Relaxed structures from a DFT study of a vacancy of Bi in free-standing monolayer BiOCl

They can include metastable forms and reference structures, such as a clean host or a free molecule. Learned potentials proposed many of the starting structures, and made any amorphous part.

A slab (Bi49Cl50O50, charge -2, net moment 1 μB), relaxed in r2SCAN+rVV10:
149
Lattice="19.2536 0 0 0 19.2536 0 0 0 21" pbc="T T F"
Cl 0 -0.002 7.819
Cl 3.97 -0.001 7.782
Cl 0.002 3.966 7.783
Cl 7.71 7.709 7.849
Cl 11.544 7.71 7.849
Cl 7.711 11.541 7.849
Cl 11.544 11.541 7.849
Cl 0 15.287 7.783
Cl 15.286 19.251 7.783
Cl 7.725 0 7.867
Cl 11.528 0 7.867
Cl 3.898 3.896 7.853
Cl 7.719 3.863 7.859
Cl 11.535 3.863 7.859
Cl 15.356 3.896 7.853
Cl 0.001 7.725 7.867
Cl 3.861 7.718 7.858
Cl 15.393 7.718 7.858
Cl 0 11.528 7.867
Cl 3.861 11.534 7.858
Cl 15.391 11.533 7.859
Cl 3.899 15.356 7.853
Cl 7.72 15.391 7.858
Cl 11.534 15.391 7.859
Cl 15.355 15.359 7.854
Bi 1.881 1.881 9.3
Bi 5.751 1.916 9.282
Bi 9.628 1.915 9.284
Bi 13.508 1.914 9.284
Bi 17.375 1.88 9.295
Bi 1.916 5.749 9.283
Bi 17.341 5.746 9.285
Bi 5.769 5.767 9.273
Bi 9.629 5.772 9.271
Bi 13.487 5.767 9.272
Bi 1.916 9.627 9.283
Bi 5.773 9.628 9.271
Bi 9.628 9.626 9.264
Bi 13.482 9.626 9.27
Bi 17.339 9.626 9.283
Bi 1.916 13.507 9.285
Bi 5.769 13.487 9.272
Bi 9.627 13.482 9.27
Bi 13.488 13.487 9.273
Bi 17.341 13.506 9.284
Bi 5.748 17.34 9.285
Bi 9.628 17.339 9.283
Bi 13.506 17.339 9.282
Bi 1.882 17.376 9.295
Bi 17.375 17.373 9.3
O 2.059 0.002 10.402
O 17.197 -0.001 10.403
O 0.003 2.058 10.4
O 0.001 17.196 10.4
O 5.763 0.001 10.535
O 9.627 0 10.544
O 13.491 0 10.535
O 7.701 1.924 10.541
O 11.555 1.924 10.541
O 3.863 1.962 10.544
O 15.393 1.96 10.546
O 1.963 3.862 10.543
O 5.798 3.862 10.53
O 9.628 3.851 10.533
O 13.457 3.862 10.531
O 17.293 3.863 10.545
O 0.002 5.762 10.533
O 3.862 5.798 10.529
O 7.709 5.787 10.536
O 11.545 5.786 10.537
O 15.394 5.797 10.53
O 1.924 7.7 10.54
O 5.787 7.71 10.536
O 9.627 7.706 10.53
O 13.468 7.71 10.537
O 17.331 7.7 10.54
O 0.001 9.627 10.543
O 3.85 9.627 10.531
O 7.706 9.626 10.529
O 11.548 9.627 10.529
O 15.405 9.626 10.531
O 5.787 11.543 10.536
O 9.628 11.547 10.53
O 13.468 11.544 10.536
O 1.924 11.555 10.54
O 17.331 11.553 10.54
O 0.001 13.492 10.532
O 3.862 13.456 10.528
O 7.71 13.467 10.536
O 11.545 13.467 10.536
O 15.393 13.457 10.53
O 1.962 15.39 10.544
O 5.799 15.391 10.529
O 9.627 15.402 10.532
O 13.456 15.392 10.53
O 17.292 15.392 10.544
O 3.864 17.294 10.545
O 7.7 17.33 10.542
O 11.553 17.33 10.541
O 15.393 17.293 10.544
Bi 3.712 0.002 11.791
Bi 7.67 0.001 11.8
Bi 11.586 -0.001 11.8
Bi 15.545 0.001 11.791
Bi 0.002 3.71 11.792
Bi 3.836 3.835 11.82
Bi 7.695 3.847 11.796
Bi 11.562 3.847 11.795
Bi 15.422 3.834 11.821
Bi 0.002 7.669 11.8
Bi 3.847 7.695 11.796
Bi 7.702 7.702 11.791
Bi 11.554 7.701 11.793
Bi 15.407 7.694 11.795
Bi 0.001 11.585 11.799
Bi 3.848 11.561 11.795
Bi 7.702 11.554 11.793
Bi 11.554 11.553 11.791
Bi 15.409 11.561 11.796
Bi 3.834 15.421 11.821
Bi 7.694 15.407 11.795
Bi 11.561 15.408 11.796
Bi 15.422 15.42 11.82
Bi 0.004 15.545 11.792
Cl 9.627 1.934 13.208
Cl 2.015 2.018 13.172
Cl 5.813 1.954 13.211
Cl 13.44 1.952 13.211
Cl 17.243 2.013 13.17
Cl 1.954 5.812 13.21
Cl 5.809 5.809 13.218
Cl 9.627 5.792 13.212
Cl 13.445 5.81 13.217
Cl 17.302 5.812 13.21
Cl 1.932 9.626 13.208
Cl 5.791 9.626 13.213
Cl 9.627 9.626 13.214
Cl 13.463 9.625 13.212
Cl 17.323 9.627 13.207
Cl 1.956 13.44 13.211
Cl 5.81 13.442 13.217
Cl 13.444 13.443 13.217
Cl 17.297 13.44 13.209
Cl 9.627 13.459 13.212
Cl 2.013 17.235 13.171
Cl 17.24 17.236 13.172
Cl 5.815 17.299 13.212
Cl 9.627 17.321 13.208
Cl 13.439 17.301 13.211

A slab (Bi49Cl50O50, charge -2, net moment 1 μB), relaxed in HSE06:
149
Lattice="19.2772 0 0 0 19.2772 0 0 0 21" pbc="T T F"
Cl 0.012 0.008 7.828
Cl 3.973 0.015 7.781
Cl 0.017 3.97 7.78
Cl 7.715 7.714 7.843
Cl 11.556 7.72 7.845
Cl 7.721 11.555 7.845
Cl 11.559 11.558 7.842
Cl 19.274 15.297 7.777
Cl 15.298 19.272 7.778
Cl 7.73 0.001 7.868
Cl 11.542 0 7.866
Cl 3.894 3.892 7.854
Cl 7.722 3.863 7.856
Cl 11.55 3.861 7.854
Cl 15.374 3.906 7.854
Cl 0.002 7.728 7.867
Cl 3.864 7.722 7.856
Cl 15.421 7.723 7.854
Cl 0.001 11.541 7.866
Cl 3.862 11.549 7.853
Cl 15.414 11.548 7.855
Cl 3.909 15.372 7.854
Cl 7.724 15.419 7.854
Cl 11.549 15.413 7.855
Cl 15.378 15.378 7.85
Bi 1.891 1.891 9.327
Bi 5.764 1.918 9.293
Bi 9.642 1.917 9.295
Bi 13.525 1.917 9.297
Bi 17.396 1.882 9.302
Bi 1.919 5.763 9.293
Bi 5.775 5.774 9.287
Bi 9.642 5.778 9.28
Bi 13.506 5.772 9.279
Bi 17.361 5.754 9.3
Bi 1.918 9.641 9.294
Bi 5.779 9.641 9.279
Bi 9.64 9.638 9.27
Bi 13.5 9.636 9.279
Bi 17.362 9.638 9.293
Bi 1.918 13.525 9.296
Bi 5.773 13.505 9.279
Bi 9.638 13.499 9.279
Bi 13.505 13.504 9.282
Bi 17.361 13.518 9.289
Bi 1.882 17.396 9.3
Bi 5.755 17.36 9.299
Bi 9.639 17.361 9.294
Bi 13.518 17.361 9.29
Bi 17.391 17.392 9.315
O 2.081 0.008 10.395
O 0.009 2.079 10.396
O 19.274 17.199 10.391
O 17.201 19.273 10.393
O 5.767 0.005 10.542
O 9.639 0 10.547
O 7.712 1.925 10.546
O 11.571 1.924 10.544
O 3.863 1.968 10.55
O 1.969 3.862 10.55
O 5.805 3.865 10.535
O 9.641 3.854 10.533
O 13.471 3.866 10.53
O 0.006 5.767 10.541
O 3.866 5.805 10.534
O 7.718 5.794 10.536
O 11.558 5.792 10.536
O 15.414 5.807 10.528
O 1.926 7.712 10.545
O 5.795 7.717 10.536
O 9.636 7.713 10.528
O 13.487 7.719 10.537
O 17.356 7.704 10.543
O 0.001 9.638 10.546
O 3.855 9.64 10.532
O 7.715 9.635 10.528
O 11.563 9.64 10.527
O 15.426 9.635 10.532
O 1.925 11.57 10.544
O 5.794 11.556 10.536
O 9.641 11.561 10.527
O 13.483 11.557 10.534
O 17.354 11.566 10.543
O 3.868 13.47 10.529
O 7.721 13.486 10.537
O 11.558 13.482 10.534
O 15.412 13.471 10.529
O 19.275 13.509 10.537
O 5.809 15.412 10.528
O 9.636 15.424 10.532
O 13.472 15.41 10.53
O 17.313 15.413 10.544
O 15.414 17.312 10.545
O 7.705 17.355 10.544
O 11.567 17.353 10.544
O 13.51 19.274 10.539
O 15.409 1.962 10.551
O 17.319 3.868 10.553
O 1.963 15.408 10.551
O 3.869 17.318 10.553
Bi 7.682 0.002 11.797
Bi 15.56 0 11.786
Bi -0.001 3.721 11.792
Bi 3.842 3.841 11.819
Bi 7.707 3.849 11.793
Bi 15.444 3.834 11.818
Bi 11.578 3.853 11.789
Bi 0.003 7.68 11.796
Bi 3.851 7.706 11.793
Bi 7.713 7.711 11.781
Bi 11.57 7.708 11.787
Bi 15.424 7.702 11.788
Bi -0.001 11.599 11.794
Bi 3.854 11.576 11.788
Bi 7.709 11.568 11.787
Bi 11.567 11.565 11.779
Bi 15.428 11.574 11.79
Bi 3.834 15.442 11.817
Bi 7.703 15.423 11.788
Bi 11.575 15.427 11.79
Bi 15.439 15.438 11.813
Bi 0.001 15.56 11.785
Bi 3.723 19.274 11.789
Bi 11.601 19.275 11.795
Cl 9.638 1.937 13.216
Cl 2.036 2.038 13.194
Cl 5.825 1.964 13.222
Cl 13.456 1.959 13.22
Cl 17.25 2.031 13.186
Cl 1.964 5.826 13.222
Cl 5.815 5.815 13.223
Cl 9.639 5.801 13.218
Cl 13.459 5.821 13.222
Cl 17.323 5.822 13.221
Cl 1.937 9.638 13.215
Cl 5.801 9.638 13.218
Cl 9.638 9.638 13.218
Cl 13.479 9.638 13.216
Cl 17.343 9.639 13.214
Cl 1.96 13.454 13.22
Cl 5.821 13.457 13.221
Cl 9.639 13.476 13.216
Cl 13.461 13.459 13.22
Cl 17.316 13.453 13.218
Cl 2.03 17.25 13.186
Cl 17.245 17.242 13.187
Cl 5.822 17.322 13.221
Cl 9.639 17.341 13.215
Cl 13.453 17.314 13.218

A slab (Bi49Cl50O50, net moment 1 μB), relaxed in r2SCAN+rVV10:
149
Lattice="19.2536 0 0 0 19.2536 0 0 0 21" pbc="T T F"
Cl 15.311 0.034 7.77
Cl 0.121 3.85 7.825
Cl 15.376 3.9 7.846
Cl 0.145 15.379 7.771
Cl 3.851 0.026 7.947
Cl 7.681 0.013 7.908
Cl 11.526 0.011 7.874
Cl 3.84 3.808 7.856
Cl 7.674 3.833 7.899
Cl 11.525 3.863 7.87
Cl 0.033 7.695 7.875
Cl 3.859 7.686 7.884
Cl 7.681 7.681 7.877
Cl 11.528 7.7 7.87
Cl 15.41 7.706 7.861
Cl 0.027 11.529 7.873
Cl 3.863 11.536 7.878
Cl 7.689 11.55 7.882
Cl 11.525 11.536 7.87
Cl 15.402 11.529 7.868
Cl 15.353 15.344 7.852
Cl 3.863 15.435 7.89
Cl 7.686 15.424 7.887
Cl 11.523 15.39 7.872
Cl 19.246 19.232 7.867
Bi 17.292 1.836 9.206
Bi 13.487 1.912 9.246
Bi 1.99 2.079 9.167
Bi 13.472 5.773 9.248
Bi 17.29 5.795 9.24
Bi 13.48 13.482 9.247
Bi 1.818 17.201 9.23
Bi 5.788 1.906 9.299
Bi 9.645 1.925 9.271
Bi 1.927 5.829 9.266
Bi 5.814 5.81 9.272
Bi 9.641 5.776 9.267
Bi 1.928 9.642 9.275
Bi 5.781 9.64 9.277
Bi 9.625 9.629 9.265
Bi 13.472 9.632 9.257
Bi 17.332 9.639 9.261
Bi 1.924 13.447 9.274
Bi 5.774 13.479 9.284
Bi 9.633 13.476 9.262
Bi 17.315 13.485 9.276
Bi 5.769 17.311 9.281
Bi 9.638 17.329 9.269
Bi 13.502 17.323 9.256
Bi 17.356 17.358 9.255
O 19.244 2.108 10.341
O 19.237 17.154 10.388
O 17.188 19.248 10.357
O 9.65 0.003 10.539
O 13.502 0.002 10.505
O 11.563 1.93 10.529
O 15.398 1.964 10.5
O 1.974 3.859 10.513
O 9.631 3.853 10.54
O 13.47 3.868 10.516
O 17.313 3.892 10.509
O 0.002 5.769 10.513
O 3.872 5.78 10.545
O 7.699 5.768 10.54
O 11.547 5.783 10.526
O 15.397 5.793 10.502
O 1.932 7.706 10.542
O 5.785 7.7 10.539
O 9.618 7.697 10.533
O 13.473 7.709 10.525
O 17.333 7.696 10.516
O 0.001 9.631 10.534
O 3.86 9.627 10.542
O 7.702 9.622 10.543
O 11.54 9.621 10.522
O 15.407 9.623 10.517
O 1.93 11.544 10.545
O 5.789 11.55 10.54
O 9.615 11.55 10.527
O 13.464 11.536 10.527
O 17.331 11.558 10.524
O 15.39 13.446 10.509
O 0.007 13.486 10.517
O 3.863 13.454 10.542
O 7.699 13.486 10.542
O 11.54 13.465 10.526
O 1.972 15.382 10.518
O 5.775 15.418 10.537
O 9.625 15.403 10.531
O 13.459 15.383 10.511
O 17.287 15.366 10.533
O 7.713 17.337 10.547
O 11.564 17.327 10.527
O 15.388 17.288 10.523
O 3.829 1.901 10.569
O 7.713 1.923 10.555
O 5.765 3.851 10.55
O 3.844 17.384 10.573
O 5.799 19.251 10.593
O 1.82 0.044 10.703
Bi 19.159 3.896 11.733
Bi 7.794 -0.001 11.824
Cl 0.648 0.384 11.801
Bi 11.579 3.849 11.796
Bi 15.398 3.832 11.78
Bi 3.903 3.909 11.76
Bi 7.739 3.852 11.812
Bi 3.857 7.727 11.819
Bi 7.715 7.712 11.807
Bi 11.556 7.704 11.793
Bi 15.393 7.707 11.778
Bi 19.248 7.73 11.803
Bi 3.859 11.567 11.817
Bi 7.71 11.555 11.808
Bi 11.553 11.555 11.792
Bi 15.392 11.559 11.789
Bi 19.246 11.595 11.798
Bi 3.817 15.405 11.825
Bi 7.716 15.399 11.79
Bi 11.572 15.401 11.79
Bi 15.411 15.416 11.803
Bi 19.209 15.503 11.796
Bi 11.63 19.248 11.788
Bi 15.54 19.241 11.762
Bi 4.01 19.186 11.857
Cl 17.355 1.943 13.08
Cl 17.273 17.251 13.115
Cl 5.775 1.906 13.23
Cl 9.632 1.935 13.197
Cl 13.478 1.956 13.168
Cl 1.935 5.784 13.183
Cl 5.758 5.754 13.197
Cl 9.615 5.768 13.191
Cl 13.473 5.791 13.177
Cl 17.36 5.759 13.173
Cl 1.923 9.606 13.188
Cl 5.781 9.61 13.2
Cl 9.615 9.615 13.191
Cl 13.473 9.612 13.178
Cl 17.339 9.608 13.173
Cl 13.448 13.436 13.18
Cl 17.309 13.438 13.181
Cl 1.963 13.453 13.177
Cl 5.783 13.468 13.197
Cl 9.615 13.473 13.185
Cl 2.012 17.199 13.212
Cl 9.634 17.332 13.193
Cl 13.457 17.308 13.173
Cl 5.751 17.386 13.228

A slab (Bi49Cl50O50, net moment 1 μB), relaxed in HSE06:
149
Lattice="19.2772 0 0 0 19.2772 0 0 0 21" pbc="T T F"
Cl 15.334 0.05 7.771
Cl 0.126 3.848 7.841
Cl 3.834 3.802 7.842
Cl 15.396 3.911 7.848
Cl 0.186 15.432 7.758
Cl 3.87 0.037 7.944
Cl 7.703 0.018 7.908
Cl 11.54 0.018 7.878
Cl 7.694 3.846 7.895
Cl 11.539 3.872 7.869
Cl 0.037 7.711 7.875
Cl 3.863 7.701 7.881
Cl 7.689 7.691 7.872
Cl 11.544 7.714 7.866
Cl 15.436 7.72 7.857
Cl 0.032 11.546 7.874
Cl 11.537 11.55 7.866
Cl 15.425 11.545 7.867
Cl 3.864 11.55 7.874
Cl 7.701 11.565 7.879
Cl 11.536 15.411 7.872
Cl 15.358 15.356 7.853
Cl 3.872 15.465 7.893
Cl 7.702 15.45 7.883
Cl 19.223 19.224 7.863
Bi 17.305 1.829 9.214
Bi 2.034 2.107 9.176
Bi 1.803 17.21 9.231
Bi 5.802 1.908 9.312
Bi 9.656 1.93 9.28
Bi 13.499 1.918 9.257
Bi 1.923 5.841 9.28
Bi 5.832 5.829 9.28
Bi 9.656 5.787 9.275
Bi 13.491 5.78 9.258
Bi 17.304 5.809 9.252
Bi 9.639 9.644 9.273
Bi 13.485 9.647 9.267
Bi 1.932 9.655 9.283
Bi 5.788 9.657 9.285
Bi 17.352 9.65 9.271
Bi 1.932 13.458 9.287
Bi 5.781 13.502 9.297
Bi 9.647 13.49 9.271
Bi 13.498 13.503 9.257
Bi 17.325 13.494 9.297
Bi 5.778 17.325 9.294
Bi 13.513 17.339 9.273
Bi 9.645 17.351 9.28
Bi 17.376 17.387 9.262
O 19.265 2.101 10.363
O 19.25 17.156 10.384
O 17.182 19.267 10.354
O 9.662 0.006 10.544
O 13.518 0.007 10.512
O 11.578 1.934 10.534
O 15.416 1.97 10.506
O 1.983 3.867 10.513
O 5.78 3.865 10.548
O 9.644 3.864 10.541
O 13.482 3.877 10.515
O 17.334 3.909 10.518
O 0.004 5.782 10.519
O 3.88 5.795 10.544
O 7.712 5.782 10.54
O 11.563 5.796 10.527
O 15.415 5.81 10.501
O 1.933 7.719 10.545
O 5.795 7.713 10.538
O 9.631 7.71 10.535
O 13.49 7.724 10.528
O 17.354 7.709 10.52
O 0 9.646 10.538
O 3.867 9.64 10.542
O 7.712 9.635 10.544
O 11.554 9.634 10.522
O 15.427 9.637 10.519
O 13.479 11.548 10.531
O 1.93 11.56 10.547
O 5.8 11.567 10.542
O 9.629 11.564 10.528
O 17.353 11.576 10.529
O 0.009 13.507 10.523
O 3.867 13.463 10.538
O 7.713 13.501 10.545
O 11.551 13.48 10.53
O 15.406 13.455 10.509
O 1.976 15.407 10.52
O 5.798 15.434 10.534
O 9.636 15.423 10.533
O 13.467 15.4 10.511
O 17.302 15.376 10.548
O 15.396 17.307 10.537
O 11.579 17.352 10.533
O 5.81 0.003 10.597
O 3.849 1.921 10.561
O 7.728 1.929 10.562
O 3.87 17.399 10.588
O 7.727 17.362 10.553
O 1.821 0.064 10.716
Bi 19.169 3.926 11.738
Bi 7.812 0.003 11.822
Cl 0.658 0.43 11.786
Bi 15.423 3.834 11.782
Bi 3.924 3.931 11.753
Bi 7.755 3.864 11.804
Bi 11.598 3.858 11.79
Bi 3.864 7.742 11.811
Bi 7.73 7.729 11.802
Bi 11.571 7.716 11.787
Bi 15.407 7.721 11.771
Bi 19.273 7.753 11.8
Bi 3.868 11.592 11.81
Bi 7.72 11.571 11.803
Bi 11.567 11.572 11.787
Bi 15.405 11.574 11.786
Bi 19.271 11.611 11.795
Bi 3.806 15.444 11.832
Bi 7.729 15.414 11.78
Bi 11.585 15.419 11.785
Bi 15.435 15.444 11.81
Bi 19.224 15.516 11.793
Bi 11.643 19.274 11.786
Bi 15.543 19.267 11.76
Bi 4.033 19.2 11.858
Cl 17.327 1.997 13.114
Cl 17.256 17.235 13.146
Cl 5.768 1.911 13.24
Cl 9.64 1.94 13.205
Cl 13.487 1.969 13.177
Cl 1.939 5.784 13.193
Cl 5.765 5.768 13.203
Cl 9.626 5.779 13.197
Cl 13.485 5.805 13.183
Cl 17.389 5.763 13.183
Cl 1.922 9.614 13.194
Cl 5.79 9.62 13.204
Cl 9.626 9.625 13.198
Cl 13.492 9.624 13.186
Cl 17.366 9.62 13.18
Cl 13.457 13.445 13.187
Cl 17.327 13.449 13.192
Cl 1.973 13.461 13.183
Cl 5.797 13.47 13.202
Cl 9.627 13.488 13.192
Cl 2.058 17.178 13.234
Cl 13.462 17.326 13.185
Cl 5.751 17.423 13.242
Cl 9.645 17.363 13.201

A slab (Bi49Cl50O50, charge +1, net moment 2 μB), relaxed in HSE06:
149
Lattice="19.2772 0 0 0 19.2772 0 0 0 21" pbc="T T F"
Cl 0.234 3.805 7.637
Cl 15.457 19.028 7.637
Cl 3.739 15.524 7.709
Cl 3.862 3.787 7.819
Cl 11.539 3.843 7.842
Cl 15.369 3.894 7.816
Cl 0.024 7.731 7.845
Cl 3.868 7.734 7.846
Cl 11.544 7.718 7.844
Cl 15.42 7.724 7.843
Cl 11.529 15.394 7.846
Cl 15.475 15.4 7.82
Cl 11.532 19.239 7.845
Cl 7.698 3.8 7.87
Cl 7.696 7.703 7.862
Cl 0.019 11.557 7.896
Cl 3.811 11.566 7.872
Cl 7.684 11.579 7.881
Cl 11.559 11.566 7.862
Cl 15.463 11.565 7.87
Cl 0.106 15.464 7.883
Cl 7.697 15.452 7.872
Cl 0.019 19.243 7.934
Cl 3.8 19.158 7.881
Cl 7.707 19.244 7.896
Bi 2.183 17.08 9.006
Bi 1.833 2.183 9.052
Bi 17.079 17.431 9.052
Bi 9.629 1.918 9.244
Bi 13.48 1.95 9.247
Bi 17.411 1.852 9.232
Bi 9.647 5.783 9.23
Bi 13.499 5.763 9.203
Bi 17.313 5.783 9.248
Bi 1.942 5.874 9.234
Bi 9.628 9.635 9.246
Bi 13.48 9.615 9.23
Bi 17.345 9.633 9.245
Bi 13.389 17.321 9.234
Bi 5.773 1.917 9.304
Bi 5.787 5.774 9.263
Bi 1.942 9.624 9.258
Bi 5.788 9.624 9.258
Bi 1.902 13.392 9.333
Bi 5.786 13.476 9.334
Bi 9.639 13.475 9.258
Bi 13.489 13.476 9.263
Bi 17.346 13.49 9.304
Bi 9.639 17.321 9.257
Bi 5.872 17.361 9.332
O 0.029 2.091 10.3
O 17.169 19.234 10.299
O 1.982 3.886 10.425
O 15.376 17.28 10.425
O 7.719 1.906 10.533
O 11.586 1.924 10.492
O 15.401 1.941 10.48
O 5.783 3.814 10.5
O 9.631 3.846 10.503
O 13.468 3.853 10.46
O 17.322 3.861 10.48
O 0.01 5.756 10.463
O 3.868 5.812 10.489
O 7.706 5.759 10.509
O 11.554 5.781 10.485
O 15.41 5.795 10.46
O 1.933 7.706 10.517
O 5.802 7.701 10.506
O 9.628 7.701 10.493
O 13.482 7.709 10.485
O 17.34 7.677 10.492
O 3.87 9.636 10.522
O 7.707 9.633 10.52
O 11.561 9.635 10.493
O 15.417 9.632 10.503
O 19.265 9.596 10.523
O 17.357 11.544 10.534
O 5.786 11.564 10.537
O 9.629 11.555 10.52
O 13.504 11.556 10.509
O 3.824 13.446 10.518
O 7.698 13.477 10.537
O 11.561 13.46 10.506
O 15.448 13.479 10.5
O 5.817 15.439 10.518
O 9.627 15.393 10.522
O 13.45 15.395 10.489
O 1.896 15.459 10.495
O 11.556 17.33 10.517
O 3.804 17.368 10.495
O 9.667 19.275 10.522
O 13.507 19.253 10.463
O 3.834 1.834 10.551
O 1.904 11.516 10.556
O 0.004 13.446 10.617
O 17.428 15.429 10.551
O 7.748 17.359 10.556
O 5.818 19.259 10.617
O 0.628 18.596 11.144
Bi 15.532 0.021 11.722
Bi 19.242 3.729 11.722
Bi 7.736 3.875 11.745
Bi 11.569 7.694 11.746
Bi 15.388 11.527 11.745
Bi 11.644 0.003 11.766
Bi 3.783 3.823 11.769
Bi 15.451 3.812 11.757
Bi 11.585 3.861 11.753
Bi 19.26 7.618 11.766
Bi 3.876 7.683 11.785
Bi 7.717 7.707 11.775
Bi 15.402 7.678 11.753
Bi 19.268 11.41 11.822
Bi 7.725 11.538 11.81
Bi 11.556 11.546 11.775
Bi 3.886 11.558 11.789
Bi 7.705 15.377 11.789
Bi 11.58 15.387 11.785
Bi 15.439 15.48 11.77
Bi 7.853 19.273 11.821
Bi 3.737 15.526 11.857
Bi 4.073 0.086 11.953
Bi 19.176 15.192 11.952
O 0.189 19.071 12.142
Cl 13.485 1.932 13.129
Cl 17.253 2.01 13.066
Cl 2.049 2.051 13.119
Cl 1.966 5.772 13.119
Cl 5.79 5.785 13.148
Cl 9.628 5.764 13.143
Cl 13.463 5.8 13.129
Cl 17.331 5.778 13.129
Cl 13.499 9.635 13.143
Cl 13.477 13.472 13.148
Cl 17.209 17.213 13.122
Cl 13.489 17.297 13.119
Cl 9.661 1.919 13.166
Cl 1.904 9.603 13.175
Cl 5.802 9.626 13.168
Cl 9.636 9.626 13.161
Cl 17.345 9.602 13.167
Cl 1.877 13.516 13.188
Cl 5.802 13.461 13.17
Cl 9.636 13.46 13.168
Cl 5.75 17.386 13.188
Cl 9.66 17.359 13.174
Cl 5.689 1.788 13.265
Cl 17.476 13.575 13.265
Cl 2.187 17.081 13.363

A slab (Bi49Cl50O50, charge +1, net moment 2 μB), relaxed in HSE06:
149
Lattice="19.2772 0 0 0 19.2772 0 0 0 21" pbc="T T F"
Cl 0.231 3.815 7.639
Cl 15.456 19.035 7.635
Cl 3.739 15.534 7.709
Cl 3.861 3.796 7.819
Cl 11.539 3.852 7.842
Cl 15.368 3.903 7.816
Cl 0.024 7.739 7.845
Cl 3.868 7.743 7.847
Cl 11.544 7.728 7.844
Cl 15.42 7.733 7.843
Cl 11.528 15.403 7.845
Cl 15.475 15.408 7.82
Cl 11.532 19.247 7.845
Cl 7.697 3.809 7.869
Cl 7.695 7.712 7.863
Cl 0.019 11.565 7.897
Cl 3.81 11.575 7.873
Cl 7.682 11.588 7.881
Cl 11.558 11.574 7.863
Cl 15.463 11.574 7.87
Cl 0.106 15.473 7.884
Cl 7.695 15.462 7.872
Cl 3.801 19.166 7.88
Cl 0.018 19.251 7.934
Cl 7.706 19.252 7.895
Bi 2.183 17.09 9.006
Bi 1.833 2.192 9.051
Bi 17.077 17.44 9.053
Bi 9.628 1.927 9.244
Bi 17.411 1.86 9.232
Bi 13.479 1.96 9.246
Bi 9.646 5.791 9.23
Bi 13.499 5.773 9.203
Bi 17.314 5.791 9.248
Bi 1.94 5.882 9.235
Bi 9.626 9.644 9.246
Bi 13.479 9.624 9.23
Bi 17.345 9.642 9.245
Bi 13.387 17.329 9.233
Bi 5.771 1.925 9.304
Bi 5.785 5.783 9.263
Bi 1.941 9.634 9.259
Bi 5.786 9.633 9.258
Bi 1.901 13.401 9.334
Bi 5.785 13.485 9.335
Bi 9.638 13.483 9.258
Bi 13.488 13.485 9.264
Bi 17.344 13.498 9.305
Bi 9.638 17.329 9.257
Bi 5.872 17.37 9.332
O 0.03 2.094 10.301
O 17.163 19.244 10.298
O 1.981 3.894 10.424
O 15.374 17.288 10.426
O 9.667 0.007 10.521
O 3.832 1.842 10.549
O 7.719 1.915 10.533
O 11.585 1.933 10.491
O 15.399 1.951 10.48
O 5.781 3.822 10.5
O 9.631 3.855 10.503
O 13.467 3.862 10.459
O 17.323 3.868 10.48
O 0.009 5.765 10.463
O 3.867 5.82 10.489
O 7.705 5.768 10.508
O 11.553 5.79 10.485
O 15.41 5.803 10.46
O 1.932 7.715 10.518
O 5.801 7.71 10.506
O 9.627 7.71 10.493
O 13.482 7.718 10.486
O 17.339 7.686 10.492
O 3.869 9.645 10.523
O 7.706 9.642 10.52
O 11.561 9.643 10.493
O 15.416 9.64 10.504
O 19.265 9.605 10.523
O 5.785 11.573 10.538
O 9.628 11.564 10.52
O 13.503 11.565 10.509
O 17.357 11.553 10.535
O 3.824 13.454 10.518
O 7.697 13.485 10.538
O 11.56 13.468 10.506
O 15.447 13.488 10.501
O 5.816 15.448 10.518
O 9.626 15.401 10.521
O 13.448 15.403 10.488
O 1.896 15.469 10.495
O 11.556 17.339 10.517
O 3.804 17.379 10.496
O 13.506 19.262 10.462
O 1.903 11.525 10.557
O 0.003 13.456 10.619
O 17.427 15.438 10.553
O 7.747 17.368 10.556
O 5.818 19.268 10.617
O 0.576 18.545 11.147
Bi 15.527 0.03 11.721
Bi 19.242 3.733 11.723
Bi 7.735 3.883 11.745
Bi 11.568 7.703 11.746
Bi 15.387 11.536 11.746
Bi 7.853 0.004 11.821
Bi 11.642 0.013 11.765
Bi 3.783 3.832 11.769
Bi 15.45 3.821 11.756
Bi 11.584 3.87 11.752
Bi 19.258 7.626 11.767
Bi 3.874 7.692 11.785
Bi 7.715 7.716 11.775
Bi 15.401 7.687 11.753
Bi 19.267 11.419 11.822
Bi 7.724 11.546 11.81
Bi 3.885 11.567 11.79
Bi 11.555 11.555 11.776
Bi 7.704 15.385 11.789
Bi 11.578 15.396 11.785
Bi 15.437 15.489 11.771
Bi 3.736 15.535 11.858
Bi 4.073 0.093 11.953
Bi 19.174 15.202 11.952
O 0.184 19.073 12.139
Cl 13.485 1.941 13.128
Cl 17.254 2.019 13.065
Cl 2.045 2.056 13.116
Cl 1.965 5.78 13.119
Cl 5.789 5.792 13.148
Cl 9.627 5.772 13.143
Cl 13.463 5.808 13.128
Cl 17.331 5.786 13.128
Cl 13.499 9.643 13.143
Cl 13.475 13.48 13.149
Cl 17.203 17.22 13.126
Cl 13.488 17.305 13.119
Cl 9.661 1.927 13.166
Cl 1.904 9.612 13.175
Cl 5.802 9.635 13.169
Cl 9.635 9.635 13.161
Cl 17.344 9.61 13.167
Cl 1.878 13.527 13.188
Cl 5.801 13.471 13.17
Cl 9.635 13.469 13.168
Cl 5.751 17.397 13.188
Cl 9.66 17.369 13.174
Cl 5.689 1.798 13.264
Cl 17.476 13.584 13.266
Cl 2.193 17.095 13.365
